Relaxed structures from a DFT study of these cases:
- tetrakis(dimethylamido)hafnium adsorbed on a full inhibitor layer of 1-hexyne (bound by BuCCH → C6H9* + ½ H2; 5.4 per nm²) on bare W(110)
- the reaction Hf(NMe2)4 → C8H23HfN4* + H* (by C-H scission; Hf(NMe2)4 = tetrakis(dimethylamido)hafnium) at a full inhibitor layer of 1-hexyne (bound by BuCCH → C6H9* + ½ H2; 5.4 per nm²) on bare W(110)
- the reaction Hf(NMe2)4 → Hf(NMe2)3* + NMe2* (Hf(NMe2)4 = tetrakis(dimethylamido)hafnium) at a full inhibitor layer of 1-hexyne (bound by BuCCH → C6H9* + ½ H2; 5.4 per nm²) on bare W(110)
- tetrakis(dimethylamido)hafnium adsorbed on a full inhibitor layer of 1-hexyne (bound by BuCCH → C6H9* + ½ H2; 5.4 per nm²), less one molecule per cell, on bare W(110)
- the reaction Hf(NMe2)4 → C8H23HfN4* + H* (by C-H scission; Hf(NMe2)4 = tetrakis(dimethylamido)hafnium) at a full inhibitor layer of 1-hexyne (bound by BuCCH → C6H9* + ½ H2; 5.4 per nm²), less one molecule per cell, on bare W(110)
- the reaction Hf(NMe2)4 → Hf(NMe2)3* + NMe2* (Hf(NMe2)4 = tetrakis(dimethylamido)hafnium) at a full inhibitor layer of 1-hexyne (bound by BuCCH → C6H9* + ½ H2; 5.4 per nm²), less one molecule per cell, on bare W(110)

They can include metastable forms and reference structures, such as a clean host or a free molecule. Learned potentials proposed many of the starting structures, and made any amorphous part.

A slab (C50H87HfN4W84), relaxed in r2SCAN+rVV10 with the first 42 atoms held:
226
Lattice="12.9382 0 0 -5.9863 11.47 0 0 0 32.5" pbc="T T F"
W 3.862 0.273 6
W 11.586 0.819 6
W 6.373 1.365 6
W 1.159 1.912 6
W 8.883 2.458 6
W 3.669 3.004 6
W -1.545 3.55 6
W 6.179 4.096 6
W 0.965 4.643 6
W 8.69 5.189 6
W 3.476 5.735 6
W -1.738 6.281 6
W 5.986 6.827 6
W 0.772 7.374 6
W 8.497 7.92 6
W 3.283 8.466 6
W -1.931 9.012 6
W 5.793 9.558 6
W 0.579 10.104 6
W -4.635 10.651 6
W 3.09 11.197 6
W 0 0 8.235
W 7.724 0.546 8.235
W 2.51 1.092 8.235
W 10.235 1.639 8.235
W 5.021 2.185 8.235
W -0.193 2.731 8.235
W 7.531 3.277 8.235
W 2.317 3.823 8.235
W 10.042 4.37 8.235
W 4.828 4.916 8.235
W -0.386 5.462 8.235
W 7.338 6.008 8.235
W 2.124 6.554 8.235
W -3.09 7.101 8.235
W 4.635 7.647 8.235
W -0.579 8.193 8.235
W 7.145 8.739 8.235
W 1.931 9.285 8.235
W -3.283 9.832 8.235
W 4.441 10.378 8.235
W -0.772 10.924 8.235
W 3.856 0.28 10.42
W 0.98 4.634 10.446
W 11.603 0.809 10.456
W 6.379 1.377 10.508
W 1.16 1.904 10.467
W 8.89 2.457 10.477
W 3.662 3.003 10.473
W -1.542 3.547 10.461
W 6.174 4.105 10.477
W 3.468 5.756 10.45
W -1.727 6.275 10.473
W 5.996 6.815 10.465
W 0.78 7.386 10.504
W 8.483 7.921 10.468
W 3.292 8.471 10.457
W -1.942 9 10.499
W 5.778 9.565 10.452
W 0.56 10.112 10.463
W -4.63 10.649 10.483
W 3.084 11.186 10.506
W 8.691 5.191 10.558
W 10.234 1.629 12.647
W -0.151 2.749 12.626
W 2.312 3.87 12.623
W 4.807 4.877 12.639
W 2.145 6.535 12.644
W 4.629 7.659 12.627
W 7.135 8.739 12.641
W -3.296 9.872 12.617
W 0.004 0.004 12.725
W 7.683 0.502 12.749
W 2.516 1.091 12.653
W 4.99 2.133 12.673
W 10.093 4.277 12.732
W -0.365 5.48 12.661
W 1.932 9.292 12.7
W 4.519 10.386 12.715
W -0.801 10.893 12.654
W 7.555 3.27 12.806
W 7.236 6.007 12.784
W -3.076 7.081 12.77
W -0.604 8.153 12.766
H 11.285 0.174 13.846
C 0.825 1.351 14.001
C 8.57 1.769 14.01
C 5.698 3.439 13.988
C -2.052 5.607 13.98
C 8.058 7.359 14.024
C 3.708 9.052 13.998
C 0.167 9.509 13.999
C 1.558 2.541 14.177
C 2.97 7.87 14.189
C -4.149 8.548 14.157
C 9.296 2.938 14.301
C 6.367 4.641 14.31
C -1.347 6.773 14.324
C 0.844 10.699 14.309
H -3.263 10.258 15.099
H 2.6 4.062 15.278
H 1.807 6.455 15.311
C -3.711 9.29 15.398
C 2.007 3.156 15.486
C 2.363 7.392 15.489
C 9.629 3.368 15.721
H 1.594 8.13 15.74
C 1.043 11.166 15.744
H 6.877 0.778 15.764
H 10.718 3.289 15.837
H 9.414 4.433 15.813
C 6.477 5.064 15.776
C -1.089 7.108 15.786
H 6.176 6.115 15.85
H -0.993 8.19 15.886
H -2.907 8.744 15.892
H 7.325 10.154 15.866
H 2.706 2.465 15.973
H 0.292 4.353 15.978
H -0.102 6.71 16.044
H 2.099 11.012 16.006
H 7.528 5.039 16.084
C 0.863 3.524 16.419
H 4.585 4.27 16.435
H -3.121 6.712 16.449
C -4.848 9.554 16.375
H 0.163 2.684 16.484
H 4.35 10.534 16.487
H -0.891 10.563 16.473
H 12.124 0.518 16.623
H 5.906 3.157 16.621
H 7.618 8.596 16.628
H 1.65 0.747 16.719
H 7.857 2.623 16.699
C 5.64 4.215 16.728
H 3.716 6.195 16.681
C 3.274 7.196 16.696
H 4.114 7.9 16.653
H 9.231 1.557 16.839
C 8.94 2.616 16.847
C -2.091 6.575 16.804
C 0.155 10.522 16.799
H 3.242 0.027 16.853
H -1.959 5.496 16.928
H 0.394 9.459 16.91
C 2.284 0.136 17.365
C -4.365 10.263 17.638
C 4.446 10.355 17.557
C 11.875 0.749 17.664
H 11.208 1.612 17.672
H 2.149 4.668 17.695
C 1.379 3.896 17.801
H 1.537 6.804 17.896
H 5.994 0.803 18.023
C 2.452 7.403 17.968
H -2.088 8.357 17.988
H 2.104 8.444 17.989
H 3.903 9.533 18.006
C -1.906 7.288 18.138
C 0.315 11.227 18.14
H -0.148 1.014 18.193
H 1.89 3.024 18.228
C 9.277 3.264 18.184
H 8.878 4.284 18.185
C 5.797 4.652 18.177
H -3.679 9.611 18.191
H 2.472 0.689 18.29
H 10.364 3.392 18.265
H -0.204 5.262 18.348
H 5.462 5.691 18.269
H -5.222 10.422 18.303
N 5.236 11.081 18.316
H 6.859 4.654 18.444
H -0.855 7.223 18.447
H 1.382 11.258 18.399
C 0.295 4.38 18.75
H -0.471 3.615 18.893
H 3.962 3.77 18.931
H 9.088 6.76 18.926
H -1.537 10.538 19.033
H 5.374 2.738 19.107
C 5.031 3.775 19.159
C -2.803 6.758 19.245
H 7.682 2.353 19.335
H 3.415 6.01 19.322
C 3.173 7.073 19.263
H 4.112 7.629 19.347
C -0.471 10.582 19.273
H 9.226 1.508 19.448
C 8.764 2.498 19.392
H 7.381 8.592 19.402
H -2.544 5.727 19.502
H -0.135 9.556 19.451
H 0.698 4.641 19.733
H 6.494 7.089 19.668
H 2.561 7.323 20.135
H 1.038 2.007 20.182
H 5.154 4.116 20.191
H -2.725 7.361 20.153
C 6.896 7.979 20.17
H -0.365 11.138 20.209
H 8.983 3.023 20.326
H 2.972 10.021 20.348
Hf 5.655 10.674 20.416
H -0.676 1.918 20.606
H -3.508 11.464 20.609
H 8.107 0.01 20.86
N 0.399 0.133 20.943
C 0.328 1.582 20.904
H 7.679 7.644 20.865
N 5.855 8.723 20.859
C 2.854 10.73 21.181
H -4.264 10.024 21.312
C -4.277 11.115 21.312
H 4.795 7.002 21.477
N 4.126 11.336 21.538
H 0.538 2.028 21.886
C 5.221 7.927 21.889
H 2.422 10.167 22.021
H -3.988 11.459 22.315
H 9.302 1.636 22.352
H 4.418 8.489 22.369
C 9.991 0.821 22.614
H 5.945 7.638 22.663
H 10.963 1.257 22.849
H 9.604 0.346 23.527

A slab (C50H87HfN4W84), relaxed in r2SCAN+rVV10 with the first 42 atoms held:
226
Lattice="12.9382 0 0 -5.9863 11.47 0 0 0 32.5" pbc="T T F"
W 3.862 0.273 6
W 11.586 0.819 6
W 6.373 1.365 6
W 1.159 1.912 6
W 8.883 2.458 6
W 3.669 3.004 6
W -1.545 3.55 6
W 6.179 4.096 6
W 0.965 4.643 6
W 8.69 5.189 6
W 3.476 5.735 6
W -1.738 6.281 6
W 5.986 6.827 6
W 0.772 7.374 6
W 8.497 7.92 6
W 3.283 8.466 6
W -1.931 9.012 6
W 5.793 9.558 6
W 0.579 10.104 6
W -4.635 10.651 6
W 3.09 11.197 6
W 0 0 8.235
W 7.724 0.546 8.235
W 2.51 1.092 8.235
W 10.235 1.639 8.235
W 5.021 2.185 8.235
W -0.193 2.731 8.235
W 7.531 3.277 8.235
W 2.317 3.823 8.235
W 10.042 4.37 8.235
W 4.828 4.916 8.235
W -0.386 5.462 8.235
W 7.338 6.008 8.235
W 2.124 6.554 8.235
W -3.09 7.101 8.235
W 4.635 7.647 8.235
W -0.579 8.193 8.235
W 7.145 8.739 8.235
W 1.931 9.285 8.235
W -3.283 9.832 8.235
W 4.441 10.378 8.235
W -0.772 10.924 8.235
W 3.857 0.281 10.42
W 0.98 4.633 10.444
W 11.603 0.807 10.458
W 6.379 1.379 10.508
W 1.16 1.904 10.468
W 8.889 2.456 10.478
W 3.662 3.004 10.475
W -1.543 3.546 10.46
W 6.174 4.106 10.48
W 3.468 5.757 10.451
W -1.728 6.274 10.471
W 5.997 6.816 10.47
W 0.78 7.386 10.503
W 8.484 7.922 10.47
W 3.292 8.471 10.459
W -1.941 8.999 10.497
W 5.778 9.564 10.456
W 0.56 10.112 10.462
W -4.631 10.65 10.483
W 3.084 11.185 10.507
W 8.689 5.191 10.559
W 10.232 1.626 12.649
W -0.154 2.748 12.624
W 2.31 3.869 12.622
W 4.807 4.881 12.641
W 2.14 6.533 12.643
W 4.624 7.66 12.634
W -3.291 9.877 12.615
W 0.004 0.003 12.727
W 7.683 0.503 12.748
W 2.515 1.098 12.655
W 4.99 2.137 12.677
W 10.093 4.27 12.733
W -0.368 5.475 12.657
W 7.139 8.739 12.65
W 1.93 9.294 12.697
W 4.517 10.383 12.719
W -0.796 10.897 12.651
W 7.554 3.272 12.81
W 7.238 6.013 12.789
W -3.074 7.073 12.765
W -0.606 8.15 12.764
H 11.286 0.171 13.846
C 0.822 1.351 14.002
C 8.57 1.768 14.011
C 5.698 3.446 13.991
C -2.054 5.602 13.976
C 8.069 7.367 14.038
C 3.7 9.05 14.013
C 0.162 9.507 13.996
C -4.117 8.547 14.138
C 1.545 2.547 14.18
C 2.951 7.873 14.186
C 9.29 2.939 14.307
C 6.364 4.651 14.312
C -1.342 6.764 14.324
C 0.848 10.691 14.306
H -3.127 10.273 14.956
H 1.725 6.445 15.218
H 2.49 4.13 15.276
C -3.581 9.321 15.319
C 2.284 7.37 15.449
C 1.968 3.181 15.487
C 9.62 3.358 15.731
H 1.511 8.109 15.686
C 1.07 11.138 15.744
H 6.966 0.756 15.773
H 9.46 4.433 15.817
C 6.465 5.08 15.777
H 6.166 6.133 15.843
C -1.061 7.062 15.788
H -2.754 8.78 15.779
H 7.512 10.243 15.842
H 10.701 3.218 15.865
H -0.884 8.132 15.906
H 2.724 2.543 15.959
H 0.165 4.233 16.001
H -0.109 6.584 16.039
H 2.117 10.917 16.001
H 7.514 5.054 16.094
H 5.449 9.249 16.277
C -4.652 9.649 16.343
C 0.818 3.468 16.444
H 4.559 4.317 16.434
H 3.226 0.261 16.536
H -3.114 6.777 16.458
H -0.893 10.608 16.458
H 4.582 11.39 16.474
H 0.193 2.571 16.552
H 5.858 3.178 16.604
H 7.825 8.697 16.639
H 7.798 2.788 16.732
C 5.614 4.24 16.724
H 3.565 6.124 16.676
C 3.144 7.134 16.681
H 3.99 7.822 16.653
H 1.624 0.913 16.818
H 9.035 1.564 16.784
C 8.876 2.644 16.848
C -2.091 6.585 16.808
C 0.148 10.536 16.795
H -2.016 5.501 16.931
H 0.354 9.469 16.926
H 12.18 0.42 17.006
C 2.407 0.294 17.258
C 11.203 0.067 17.354
C 5.506 9.206 17.363
H 2.052 4.737 17.642
C -4.13 10.382 17.573
C 1.343 3.918 17.799
H 5.704 8.254 17.845
H 1.373 6.866 17.877
H 6.012 0.838 17.991
H 10.759 0.83 17.993
C 2.335 7.386 17.953
H -2.025 8.357 18.004
H 2.088 8.455 17.993
C -1.857 7.285 18.141
H -3.367 9.77 18.065
N 5.371 10.282 18.097
C 0.317 11.259 18.125
H 2.783 0.797 18.154
H 1.928 3.1 18.235
C 9.326 3.184 18.199
H 9.096 4.254 18.24
C 5.788 4.655 18.177
H 10.421 3.125 18.26
H 5.46 5.696 18.292
H -4.943 10.49 18.301
H 6.855 4.642 18.431
H -0.311 5.19 18.353
H -0.801 7.2 18.422
H 1.384 11.279 18.382
C 0.26 4.36 18.768
H 3.952 3.775 18.926
H -0.448 3.552 18.964
H 9.159 6.741 18.961
H -1.54 10.6 19.024
H 5.354 2.728 19.071
C 5.021 3.766 19.148
H 3.235 5.895 19.245
C 3.033 6.968 19.236
H 7.616 2.5 19.347
C -2.73 6.757 19.267
C -0.476 10.643 19.269
H 9.013 1.433 19.448
C 8.707 2.482 19.398
H 3.992 7.481 19.352
H 0.823 1.547 19.504
H -2.455 5.733 19.532
H -0.146 9.619 19.471
H 7.617 8.503 19.618
H 0.677 4.683 19.726
H 6.879 6.899 19.724
H 12.05 1.476 19.952
H 2.426 7.197 20.117
H 2.877 9.642 20.145
H 5.153 4.083 20.186
H -2.647 7.371 20.168
H -0.372 11.219 20.193
C 0.133 1.285 20.316
H 9.007 2.96 20.335
C 7.117 7.802 20.303
Hf 5.626 10.272 20.259
H -3.613 11.268 20.472
H 2.016 11.099 20.641
N -5.705 11.372 20.733
N 5.928 8.396 20.888
C 2.773 10.371 20.959
H 0.302 1.984 21.147
H 7.855 7.526 21.068
N 4.042 11.016 21.249
C -4.382 11.078 21.234
H 4.98 6.568 21.343
H -4.312 10.031 21.533
C 5.267 7.514 21.822
H 2.377 9.834 21.834
H 9.17 1.307 22.031
H 1.846 0.228 22.107
H 4.364 7.984 22.213
C 9.914 0.543 22.29
H 10.874 1.037 22.451
H 5.923 7.27 22.669
H 9.602 0.09 23.241

A slab (C50H87HfN4W84, net moment 0.7 μB), relaxed in r2SCAN+rVV10 with the first 42 atoms held:
226
Lattice="12.9382 0 0 -5.9863 11.47 0 0 0 32.5" pbc="T T F"
W 3.862 0.273 6
W 11.586 0.819 6
W 6.373 1.365 6
W 1.159 1.912 6
W 8.883 2.458 6
W 3.669 3.004 6
W -1.545 3.55 6
W 6.179 4.096 6
W 0.965 4.643 6
W 8.69 5.189 6
W 3.476 5.735 6
W -1.738 6.281 6
W 5.986 6.827 6
W 0.772 7.374 6
W 8.497 7.92 6
W 3.283 8.466 6
W -1.931 9.012 6
W 5.793 9.558 6
W 0.579 10.104 6
W -4.635 10.651 6
W 3.09 11.197 6
W 0 0 8.235
W 7.724 0.546 8.235
W 2.51 1.092 8.235
W 10.235 1.639 8.235
W 5.021 2.185 8.235
W -0.193 2.731 8.235
W 7.531 3.277 8.235
W 2.317 3.823 8.235
W 10.042 4.37 8.235
W 4.828 4.916 8.235
W -0.386 5.462 8.235
W 7.338 6.008 8.235
W 2.124 6.554 8.235
W -3.09 7.101 8.235
W 4.635 7.647 8.235
W -0.579 8.193 8.235
W 7.145 8.739 8.235
W 1.931 9.285 8.235
W -3.283 9.832 8.235
W 4.441 10.378 8.235
W -0.772 10.924 8.235
W 3.856 0.28 10.42
W 0.98 4.634 10.447
W 11.603 0.808 10.456
W 6.379 1.378 10.508
W 1.16 1.904 10.468
W 8.89 2.457 10.477
W 3.662 3.003 10.475
W -1.542 3.547 10.461
W 6.174 4.105 10.479
W 3.467 5.756 10.451
W -1.727 6.275 10.474
W 5.996 6.815 10.466
W 0.78 7.386 10.505
W 8.483 7.92 10.469
W 3.291 8.471 10.458
W -1.943 9 10.5
W 5.777 9.565 10.452
W 0.559 10.112 10.464
W -4.63 10.649 10.483
W 3.083 11.186 10.507
W 8.691 5.19 10.559
W 10.234 1.629 12.647
W -0.152 2.749 12.626
W 2.312 3.869 12.624
W 4.807 4.878 12.641
W 2.145 6.536 12.647
W 4.626 7.658 12.628
W 7.136 8.74 12.642
W -3.298 9.871 12.62
W 0.003 0.004 12.726
W 2.516 1.091 12.653
W 4.99 2.134 12.676
W 10.094 4.276 12.734
W -0.364 5.479 12.663
W 1.931 9.291 12.7
W 4.518 10.386 12.714
W -0.803 10.895 12.653
W 7.682 0.502 12.75
W 7.556 3.27 12.809
W 7.236 6.007 12.784
W -3.076 7.08 12.773
W -0.605 8.154 12.768
H 11.29 0.169 13.847
C 0.826 1.351 13.998
C 8.571 1.769 14.009
C 5.698 3.441 13.99
C -2.052 5.606 13.981
C 8.056 7.358 14.024
C 3.707 9.053 13.995
C 0.165 9.511 13.999
C 1.557 2.541 14.18
C 2.97 7.872 14.194
C -4.151 8.547 14.158
C 9.297 2.936 14.305
C 6.367 4.643 14.312
C -1.346 6.771 14.328
C 0.84 10.701 14.311
H -3.279 10.266 15.098
H 2.589 4.061 15.29
H 1.823 6.455 15.33
C -3.713 9.292 15.398
C 2.003 3.148 15.492
C 2.368 7.399 15.497
C 9.632 3.362 15.725
H 1.591 8.133 15.741
C 1.037 11.172 15.745
H 6.865 0.783 15.762
H 10.721 3.274 15.841
H 9.425 4.429 15.819
C 6.48 5.067 15.778
C -1.085 7.103 15.79
H 6.182 6.119 15.851
H -0.976 8.182 15.891
H -2.899 8.755 15.885
H 7.314 10.132 15.876
H 2.708 2.458 15.971
H 0.271 4.318 15.991
H -0.105 6.69 16.049
H 2.093 11.025 16.006
H 7.531 5.04 16.083
C 0.857 3.499 16.43
H 4.585 4.285 16.444
H -3.124 6.726 16.443
C -4.85 9.54 16.38
H 0.173 2.646 16.501
H -0.894 10.561 16.479
H 5.901 3.163 16.623
H 7.626 8.575 16.629
H 1.633 0.733 16.734
H 7.857 2.625 16.703
C 5.641 4.223 16.732
H 3.758 6.244 16.688
C 3.279 7.228 16.708
H 4.089 7.966 16.68
H 4.298 10.531 16.661
H 12.191 0.421 16.773
H 9.227 1.553 16.843
C -2.098 6.582 16.805
C 0.154 10.525 16.803
H 3.231 0.023 16.883
C 8.94 2.612 16.851
H -1.976 5.503 16.935
H 0.4 9.464 16.915
C 2.265 0.125 17.383
C -4.379 10.247 17.648
H 11.199 1.573 17.674
H 2.138 4.661 17.695
C 4.391 10.37 17.732
C 11.877 0.724 17.778
C 1.374 3.883 17.809
H 1.543 6.772 17.891
H 5.991 0.809 18.023
C 2.441 7.394 17.976
H -2.07 8.372 17.977
H 2.067 8.425 18.009
C -1.915 7.3 18.137
C 0.315 11.234 18.142
H 1.894 3.019 18.24
C 9.282 3.257 18.189
H 8.889 4.279 18.193
C 5.808 4.657 18.181
H -3.691 9.597 18.202
H 3.833 9.571 18.2
H 2.438 0.676 18.312
H -0.178 1.052 18.328
H 10.37 3.376 18.268
H -0.227 5.233 18.346
H 5.482 5.699 18.276
H -5.242 10.397 18.304
H 6.871 4.65 18.444
H 1.382 11.267 18.399
H -0.871 7.212 18.462
N 5.23 11.093 18.476
C 0.289 4.364 18.757
H -0.464 3.589 18.916
H 3.969 3.785 18.937
H 9.055 6.827 18.901
H -1.535 10.544 19.041
H 5.376 2.745 19.109
C 5.038 3.783 19.163
C -2.841 6.799 19.233
H 7.683 2.351 19.339
H 3.426 6.007 19.32
C 3.161 7.066 19.273
C -0.468 10.59 19.278
H 9.222 1.496 19.445
C 8.766 2.489 19.394
H 4.086 7.642 19.372
H -2.612 5.765 19.501
H 7.344 8.619 19.505
H -0.13 9.565 19.457
H 0.694 4.645 19.733
H 6.444 7.119 19.748
H 2.537 7.29 20.142
H -2.76 7.407 20.138
H 5.165 4.123 20.194
H -0.359 11.148 20.211
H 1.026 2.035 20.294
H 8.989 3.01 20.33
C 6.853 7.999 20.264
H 2.943 10.049 20.478
Hf 5.632 10.706 20.548
H 2.467 0.027 20.696
H -0.684 1.947 20.735
H 8.091 0.063 20.94
C 0.323 1.608 21.022
H 7.632 7.645 20.954
N 5.819 8.742 20.961
N 0.391 0.16 21.056
C 2.819 10.777 21.293
H -4.265 10.049 21.396
C -4.281 11.141 21.405
H 4.735 7.024 21.542
N 4.093 11.366 21.667
H 0.543 2.053 22.003
C 5.168 7.937 21.973
H 2.357 10.239 22.133
H 2.008 0.006 22.407
H 9.273 1.685 22.445
H 4.368 8.501 22.455
C 9.949 0.865 22.729
H 5.881 7.625 22.749
H 10.921 1.295 22.976
H 9.541 0.407 23.641
